Relaxed crystal structures

YSc2Si2 (P42/mnm), relaxed in r2SCAN:
{"group": "P4_2/mnm", "cell": {"a": 7.131, "c": 8.221}, "sites": [["Y", "4f", 0.3239, 0.3239, 0], ["Sc", "4g", 0.174, 0.826, 0], ["Sc", "4d", 0, 0.5, 0.25], ["Si", "8j", 0.1209, 0.1209, 0.2484]]}

YBe2B2 (I4/mmm), relaxed in r2SCAN:
{"group": "I4/mmm", "cell": {"a": 3.507, "c": 8.544}, "sites": [["Y", "2a", 0, 0, 0], ["Be", "4d", 0, 0.5, 0.25], ["B", "4e", 0, 0, 0.391]]}

YTi2C2 (P-3m1), relaxed in r2SCAN:
{"group": "P-3m1", "cell": {"a": 3.279, "c": 7.792}, "sites": [["Y", "1a", 0, 0, 0], ["Ti", "2d", "1/3", "2/3", 0.6679], ["C", "2d", "1/3", "2/3", 0.2182]]}
